Relaxed surfaces of Sr4Tc5O15 (P4/m)

Miller indices refer to the conventional cell with roughly a = 8.8 Å, c = 3.9 Å. A slab's termination, or an adsorbate's site, needn't be the most stable one. Unless it was free, the lattice is the bulk crystal's, which may come from another functional.

A (001) slab (90 O, 24 Sr and 30 Tc atoms), relaxed in r2SCAN with the first 48 atoms held:
144
Lattice="12.3804 0 0 0 12.3804 0 0 0 25.2031" pbc="T T F"
Tc 6.19 0 11.621
O 1.917 0.64 11.621
O 8.057 0.617 11.621
Tc 9.962 1.21 11.621
O 5.574 1.866 11.621
O 11.741 1.917 11.621
Tc 1.21 2.419 11.621
O 3.095 3.095 11.621
O 9.285 3.095 11.621
Tc 4.98 3.772 11.621
O 0.617 4.324 11.621
O 6.83 4.273 11.621
Tc 8.609 4.98 11.621
O 4.273 5.55 11.621
O 10.514 5.574 11.621
Tc 0 6.19 11.621
O 1.866 6.807 11.621
O 8.108 6.83 11.621
Tc 3.772 7.401 11.621
O 5.55 8.108 11.621
O 11.764 8.057 11.621
Tc 7.401 8.609 11.621
O 3.095 9.285 11.621
O 9.285 9.285 11.621
Tc 11.17 9.962 11.621
O 0.64 10.463 11.621
O 6.807 10.514 11.621
Tc 2.419 11.17 11.621
O 10.463 11.741 11.621
O 4.324 11.764 11.621
O 6.19 0 13.582
Sr 3.671 1.246 13.582
O 9.846 1.269 13.582
O 1.269 2.534 13.582
Sr 7.436 2.519 13.582
O 4.921 3.656 13.582
Sr 11.135 3.671 13.582
Sr 2.519 4.944 13.582
O 8.724 4.921 13.582
O 0 6.19 13.582
Sr 9.861 7.436 13.582
O 3.656 7.459 13.582
Sr 1.246 8.71 13.582
O 7.459 8.724 13.582
O 11.112 9.846 13.582
Sr 4.944 9.861 13.582
O 2.534 11.112 13.582
Sr 8.71 11.135 13.582
O 1.865 0.622 7.633
O 11.758 1.865 7.633
O 3.095 3.095 7.642
O 9.285 3.095 7.642
O 6.812 4.325 7.633
O 4.325 5.568 7.633
O 8.056 6.812 7.633
O 5.568 8.056 7.633
O 3.095 9.285 7.642
O 9.285 9.285 7.642
O 0.622 10.515 7.633
O 10.515 11.758 7.633
Tc 6.19 0 7.72
O 8.055 0.604 7.655
Tc 9.946 1.221 7.735
O 5.586 1.865 7.655
Tc 1.221 2.434 7.735
Tc 4.969 3.756 7.735
O 0.604 4.326 7.655
Tc 8.624 4.969 7.735
O 10.516 5.586 7.655
Tc 0 6.19 7.72
O 1.865 6.794 7.655
Tc 3.756 7.411 7.735
O 11.776 8.055 7.655
Tc 7.411 8.624 7.735
Tc 11.159 9.946 7.735
O 6.794 10.516 7.655
Tc 2.434 11.159 7.735
O 4.326 11.776 7.655
O 6.19 0 9.608
Sr 3.676 1.243 9.584
O 9.791 1.302 9.616
Sr 7.433 2.514 9.584
O 1.302 2.59 9.616
O 4.888 3.601 9.616
Sr 11.137 3.676 9.584
Sr 2.514 4.947 9.584
O 8.78 4.888 9.616
O 0 6.19 9.608
Sr 9.866 7.433 9.584
O 3.601 7.493 9.616
Sr 1.243 8.704 9.584
O 7.493 8.78 9.616
O 11.078 9.791 9.616
Sr 4.947 9.866 9.584
O 2.59 11.078 9.616
Sr 8.704 11.137 9.584
O 3.095 3.095 15.437
O 9.285 3.095 15.437
O 3.095 9.285 15.437
O 9.285 9.285 15.437
O 8.049 0.63 15.55
O 5.56 1.859 15.55
O 0.63 4.331 15.55
O 10.521 5.56 15.55
O 1.859 6.82 15.55
O 11.75 8.049 15.55
O 6.82 10.521 15.55
O 4.331 11.75 15.55
Tc 6.19 0 15.6
O 1.935 0.614 15.604
Tc 9.95 1.218 15.589
O 11.766 1.935 15.604
Tc 1.218 2.431 15.589
Tc 4.972 3.76 15.589
O 6.804 4.255 15.604
Tc 8.621 4.972 15.589
O 4.255 5.576 15.604
Tc 0 6.19 15.6
O 8.125 6.804 15.604
Tc 3.76 7.409 15.589
O 5.576 8.125 15.604
Tc 7.409 8.621 15.589
Tc 11.162 9.95 15.589
O 0.614 10.445 15.604
Tc 2.431 11.162 15.589
O 10.445 11.766 15.604
Sr 3.681 1.222 17.338
Sr 7.413 2.509 17.338
Sr 11.158 3.681 17.338
Sr 2.509 4.968 17.338
Sr 9.871 7.413 17.338
Sr 1.222 8.699 17.338
Sr 4.968 9.871 17.338
Sr 8.699 11.158 17.338
O 9.724 1.42 17.468
O 1.42 2.656 17.468
O 4.77 3.534 17.468
O 8.846 4.77 17.468
O 3.534 7.61 17.468
O 7.61 8.846 17.468
O 10.96 9.724 17.468
O 2.656 10.96 17.468
O 6.19 0 17.571
O 0 6.19 17.571

A (100) slab (60 O, 16 Sr and 20 Tc atoms, net moment 0.6 μB), relaxed in r2SCAN:
96
Lattice="7.8425 0 0 -3.9212 8.7542 0 0 0 32.9085" pbc="T T F"
O 5.882 4.362 7.888
O 0.044 2.701 8.57
O 3.877 2.701 8.57
Tc 5.882 2.701 8.638
O -1.961 7.215 8.614
Tc 1.961 2.561 8.795
O 1.961 6.73 8.839
Sr -0.117 5.407 9.229
Sr 4.038 5.407 9.229
O 5.882 0.757 9.381
O 1.961 1.019 9.761
O 1.961 3.989 10.006
Tc 1.961 7.892 10.232
Tc -1.961 7.856 10.268
O -0.024 7.859 10.416
O 3.945 7.859 10.416
O 5.882 3.18 10.468
O -1.961 5.981 10.915
Sr -0.055 1.672 11.295
Sr 3.976 1.672 11.295
O 1.961 6.306 11.487
O 5.882 0.151 12.025
O -0.001 4.369 12.042
O 3.922 4.369 12.042
Tc -1.961 4.377 12.084
Tc 1.961 4.417 12.063
O -1.961 8.536 12.189
O 1.961 2.505 12.678
Sr 0.012 7.028 12.997
Sr 3.909 7.028 12.997
O 5.882 2.709 13.147
O -1.961 5.476 13.696
O 0.003 0.885 13.79
O 3.918 0.885 13.79
Tc 1.961 0.836 13.896
Tc 5.882 0.839 13.93
O 1.961 5.028 13.923
O 1.961 7.755 14.496
Sr -0.002 3.481 14.737
Sr 3.923 3.481 14.737
O -1.961 7.947 14.856
O 1.961 2.026 15.443
O 0.004 6.054 15.552
O 3.918 6.054 15.552
Tc -1.961 6.202 15.597
Tc 1.961 6.168 15.617
O 5.882 1.651 15.651
O 5.882 4.304 16.251
O 1.961 4.45 16.657
Tc 1.961 2.552 17.311
Tc 5.882 2.586 17.292
O 1.961 7.103 17.258
O -0.004 2.7 17.356
O 3.925 2.7 17.356
O -1.961 6.728 17.466
O 1.961 0.807 18.053
Sr 0.002 5.273 18.171
Sr 3.92 5.273 18.171
O 5.882 0.999 18.413
O 5.882 3.726 18.986
Tc -1.961 7.918 19.012
Tc 1.961 7.915 18.979
O -0.003 7.869 19.118
O 3.925 7.869 19.118
O 1.961 3.278 19.212
O 1.961 6.045 19.762
Sr -0.012 1.727 19.912
Sr 3.933 1.727 19.912
O -1.961 6.249 20.231
O 1.961 0.218 20.72
Tc 5.882 4.337 20.846
Tc 1.961 4.377 20.824
O 0.001 4.386 20.866
O 3.921 4.386 20.866
O 1.961 8.603 20.883
O 5.882 2.449 21.422
Sr 0.055 7.082 21.614
Sr 3.866 7.082 21.614
O 1.961 2.773 21.993
O 1.961 5.575 22.44
O 0.024 0.895 22.493
O 3.898 0.895 22.493
Tc 1.961 0.898 22.64
Tc 5.882 0.862 22.677
O -1.961 4.765 22.903
O -1.961 7.736 23.148
O 1.961 7.998 23.528
Sr 0.117 3.347 23.679
Sr 3.805 3.347 23.679
O 5.882 2.024 24.07
Tc -1.961 6.193 24.113
O 1.961 1.539 24.295
O -0.044 6.053 24.339
Tc 1.961 6.053 24.271
O 3.965 6.053 24.339
O 1.961 4.392 25.02

A (120) slab (90 O, 24 Sr and 30 Tc atoms), relaxed in r2SCAN with the first 48 atoms held:
144
Lattice="7.8425 0 0 -3.9212 19.5751 0 0 0 25.29" pbc="T T F"
Sr 0 11.724 11.615
Sr 3.921 11.724 11.615
O -1.961 13.697 11.646
O 1.961 13.697 11.646
Sr 0 15.699 11.633
Sr 3.921 15.699 11.633
O 1.961 2.021 11.654
O 5.882 2.021 11.654
Sr 0 3.876 11.675
Sr 3.921 3.876 11.675
O 1.961 5.878 11.662
O 5.882 5.878 11.662
Sr 0 7.851 11.692
Sr 3.921 7.851 11.692
O -1.961 9.788 11.654
O 1.961 9.788 11.654
O -1.961 17.554 11.653
O 1.961 17.554 11.653
O 1.961 7.831 13.547
O 5.882 7.831 13.547
Tc 1.961 1.913 13.565
Tc 5.882 1.913 13.565
O 1.961 3.915 13.611
O 5.882 3.915 13.611
O 0 5.825 13.566
O 3.921 5.825 13.566
O 0 9.833 13.564
O 3.921 9.833 13.564
O -1.961 11.737 13.617
O 1.961 11.737 13.617
Tc -1.961 13.703 13.611
O 0 13.703 13.611
Tc 1.961 13.703 13.611
O 3.921 13.703 13.611
O -1.961 15.668 13.606
O 1.961 15.668 13.606
Tc -1.961 17.663 13.567
Tc 1.961 17.663 13.567
O 1.961 -0.001 13.675
O 5.882 -0.001 13.675
O 0 2.005 13.656
O 3.921 2.005 13.656
Tc 1.961 5.917 13.657
Tc 5.882 5.917 13.657
Tc 1.961 9.742 13.656
Tc 5.882 9.742 13.656
O 0 17.572 13.659
O 3.921 17.572 13.659
O 1.961 1.964 7.694
O 5.882 1.964 7.694
O 1.961 5.933 7.691
O 5.882 5.933 7.691
O -1.961 17.607 7.727
O 1.961 17.607 7.727
O 1.961 9.456 7.821
O 5.882 9.456 7.821
O -1.961 14.025 7.774
O 1.961 14.025 7.774
Sr 0 3.882 7.91
Sr 3.921 3.882 7.91
Sr 0 7.834 7.924
Sr 3.921 7.834 7.924
Sr 0 15.685 7.897
Sr 3.921 15.685 7.897
Sr 0 0.002 7.968
Sr 3.921 0.002 7.968
O 1.961 -0.001 9.605
O 5.882 -0.001 9.605
O 0 2.012 9.629
O 3.921 2.012 9.629
Tc -1.961 9.859 9.589
Tc 1.961 9.859 9.589
Tc -1.961 13.696 9.574
Tc 1.961 13.696 9.574
O 0 17.577 9.639
O 3.921 17.577 9.639
Tc 1.961 1.918 9.691
Tc 5.882 1.918 9.691
O 1.961 3.915 9.65
O 5.882 3.915 9.65
O 0 5.869 9.665
Tc 1.961 5.885 9.661
O 3.921 5.869 9.665
Tc 5.882 5.885 9.661
O 0 9.749 9.724
O 3.921 9.749 9.724
O -1.961 11.724 9.651
O 1.961 11.724 9.651
O 0 13.766 9.733
O 3.921 13.766 9.733
Tc -1.961 17.663 9.705
Tc 1.961 17.663 9.705
O 1.961 7.848 9.823
O 5.882 7.848 9.823
O -1.961 15.673 9.778
O 1.961 15.673 9.778
Sr 0 0.02 15.597
Sr 3.921 0.02 15.597
O 1.961 1.938 15.612
O 5.882 1.938 15.612
Sr 0 3.975 15.628
Sr 3.921 3.975 15.628
O 1.961 5.71 15.605
O 5.882 5.71 15.605
O -1.961 9.955 15.61
O 1.961 9.955 15.61
O -1.961 13.742 15.625
O 1.961 13.742 15.625
O -1.961 17.605 15.621
O 1.961 17.605 15.621
Sr 0 11.652 15.681
Sr 3.921 11.652 15.681
Sr 0 15.672 15.659
Sr 3.921 15.672 15.659
Tc 1.961 1.99 17.502
Tc 5.882 1.99 17.502
Tc 1.961 5.948 17.458
Tc 5.882 5.948 17.458
Tc 1.961 9.691 17.467
Tc 5.882 9.691 17.467
Tc -1.961 13.669 17.515
Tc 1.961 13.669 17.515
Tc -1.961 17.63 17.514
Tc 1.961 17.63 17.514
O 1.961 0.01 17.566
O 5.882 0.01 17.566
O 0 1.98 17.56
O 3.921 1.98 17.56
O 1.961 3.936 17.572
O 5.882 3.936 17.572
O 0 5.886 17.592
O 3.921 5.886 17.592
O 1.961 7.82 17.592
O 5.882 7.82 17.592
O 0 9.759 17.597
O 3.921 9.759 17.597
O -1.961 11.72 17.576
O 1.961 11.72 17.576
O 0 13.679 17.571
O 3.921 13.679 17.571
O -1.961 15.662 17.577
O 1.961 15.662 17.577
O 0 17.628 17.569
O 3.921 17.628 17.569

A (110) slab (60 O, 16 Sr and 20 Tc atoms, net moment 1.7 μB), relaxed in r2SCAN with the first 34 atoms held:
96
Lattice="7.8425 0 0 0 12.3804 0 0 0 27.7804" pbc="T T F"
Sr 0 4.944 11.987
Sr 3.921 4.944 11.987
O 0 11.112 11.973
O 3.921 11.112 11.973
Tc 1.961 11.17 12.088
Tc 5.882 11.17 12.088
O 1.961 0.64 12.589
O 5.882 0.64 12.589
O 1.961 6.807 12.64
O 5.882 6.807 12.64
O 0 2.534 13.238
O 3.921 2.534 13.238
Tc 1.961 2.419 13.296
Tc 5.882 2.419 13.296
Sr 0 8.71 13.261
Sr 3.921 8.71 13.261
O 1.961 4.324 13.89
O 5.882 4.324 13.89
O 1.961 10.463 13.867
O 5.882 10.463 13.867
O 0 6.19 14.507
Tc 1.961 6.19 14.507
O 3.921 6.19 14.507
Tc 5.882 6.19 14.507
O 1.961 1.917 15.146
O 5.882 1.917 15.146
O 1.961 8.057 15.123
O 5.882 8.057 15.123
Tc 1.961 9.962 15.717
Tc 5.882 9.962 15.717
Sr 0 3.671 15.753
Sr 3.921 3.671 15.753
O 0 9.846 15.776
O 3.921 9.846 15.776
O 5.882 10.702 7.853
Tc 5.882 0.027 8.405
O 0.054 0.107 8.438
O 3.867 0.107 8.438
O 1.961 2.149 8.413
Tc 1.961 0.362 8.558
O 5.882 1.939 8.831
O 5.882 8.105 9.057
O 1.961 8.285 9.068
O 0.004 3.749 9.506
O 3.917 3.749 9.506
Tc 5.882 3.677 9.549
Tc 1.961 3.789 9.532
Sr 3.989 9.81 9.481
Sr 7.775 9.81 9.481
O 1.961 11.513 9.997
O 1.961 5.574 10.192
O 5.882 11.926 10.228
O 5.882 5.554 10.265
Tc 5.882 7.381 10.682
Tc 1.961 7.469 10.683
O 0.028 7.454 10.835
O 3.893 7.454 10.835
Sr 3.97 1.232 10.937
Sr 7.794 1.232 10.937
O 1.961 2.954 11.255
O 5.882 3.09 11.355
O 5.882 9.272 11.405
O 1.961 9.273 11.501
O 1.961 5.653 16.436
O 5.882 5.678 16.445
O 5.882 11.736 16.426
O 1.961 11.719 16.561
Tc 5.882 1.172 16.949
Sr 0.052 7.354 16.943
Sr 3.869 7.354 16.943
Tc 1.961 1.241 16.963
O 0 1.273 17.051
O 3.921 1.273 17.051
O 1.961 3.19 17.42
O 5.882 3.121 17.475
O 1.961 9.059 17.542
O 5.882 9.534 17.783
O 3.928 4.892 18.223
O 7.835 4.892 18.223
Sr 0.056 11.271 18.223
Sr 3.866 11.271 18.223
Tc 5.882 4.868 18.37
Tc 1.961 4.972 18.398
O 1.961 0.856 18.842
O 5.882 0.623 18.856
O 1.961 6.721 18.935
O 5.882 6.686 19.071
Sr 3.939 2.488 19.324
Sr 7.825 2.488 19.324
Tc 5.882 8.462 19.32
Tc 1.961 8.774 19.402
O 3.969 8.724 19.47
O 7.794 8.724 19.47
O 1.961 3.978 19.907
O 1.961 10.522 19.869
O 5.882 3.934 19.954

A (111) slab (60 O, 16 Sr and 20 Tc atoms, net moment 0.5 μB), relaxed in r2SCAN with the first 34 atoms held:
96
Lattice="9.5923 0 0 1.603 9.4575 0 0 0 28.2882" pbc="T T F"
O 1.591 3.787 11.977
Sr 6.425 3.796 11.999
O 2.454 8.515 12.006
O 7.141 8.542 11.964
Tc 3.193 2.698 12.307
O 4.796 1.608 12.637
Sr 9.554 1.599 12.615
O 5.535 6.337 12.607
O 10.441 6.31 12.649
Tc 6.408 0.476 12.955
O 8.806 4.122 13.284
O 4 4.186 13.306
Sr 4.817 8.874 13.296
O 9.615 8.96 13.333
Tc 1.54 7.82 13.601
O 2.392 2.02 13.963
O 7.188 2.02 13.963
O 3.193 6.749 13.963
Tc 4.846 5.678 14.325
O 6.363 4.538 14.593
Sr 1.57 4.624 14.63
O 2.387 9.312 14.621
O 7.173 9.377 14.642
Tc 7.968 3.565 14.972
Sr 4.822 2.442 15.311
O 9.58 2.433 15.289
O 5.538 7.188 15.277
O 10.443 7.161 15.319
Tc 1.59 1.343 15.619
Sr 7.951 0.245 15.927
O 3.193 0.254 15.949
O 3.932 4.983 15.92
O 8.838 4.956 15.962
Tc 6.408 8.58 16.267
O 9.527 6.892 7.176
O 5.856 5.193 7.619
O 3.461 3.956 7.995
O 8.994 2.713 8.144
Sr 4.91 7.514 8.137
Tc 8.721 8.177 8.344
O 7.176 0.521 8.43
Sr 8.093 4.857 8.49
Tc 10.63 6.872 8.728
O 2.662 0.433 8.763
Tc 4.94 4.195 8.883
Sr 1.652 2.772 9.239
O 6.367 3.055 9.243
O 2.668 7.607 9.162
O 7.149 7.703 9.226
Tc 8.116 1.867 9.572
O 10.401 5.385 9.811
O 9.636 0.815 9.962
O 5.165 5.648 10.027
Sr 4.84 0.854 10.106
Tc 3.237 9.223 10.281
O 3.996 3.289 10.54
O 8.762 3.333 10.711
O 4.843 8.166 10.683
O 7.884 5.777 11.126
Tc 6.441 7.038 11.052
O 7.13 1.24 11.277
O 2.352 1.22 11.354
Sr 3.146 5.97 11.475
Tc 9.54 4.886 11.667
Sr 3.129 7.594 16.527
O 7.24 2.796 16.628
O 2.356 2.9 16.58
O 7.943 7.529 16.693
Tc 9.536 6.48 16.874
O 5.7 0.643 17.187
O 0.794 0.694 17.326
O 1.661 5.516 17.317
Tc 3.203 4.292 17.668
O 10.306 8.091 17.763
O 4.724 3.111 17.887
Sr 9.56 3.13 17.877
O 5.489 8.233 18.177
Tc 6.322 2.105 18.334
O 8.02 1.047 18.689
O 8.926 5.751 18.694
Sr 3.125 1.297 18.77
O 4.108 5.622 18.968
O 2.196 3.655 19.148
O 2.959 7.895 19.063
Tc 11.093 9.327 19.079
Sr 7.966 8.502 19.227
O 7.248 3.516 19.395
Tc 4.708 7.235 19.547
O 5.434 1.258 19.721
O 0.924 0.956 19.947
Tc 7.737 5.135 20.017
Sr 1.501 5.97 19.95
O 6.526 6.501 20.041
O 10.198 8.374 20.325
O 4.621 7.897 21.095
O 8.918 5.092 21.291
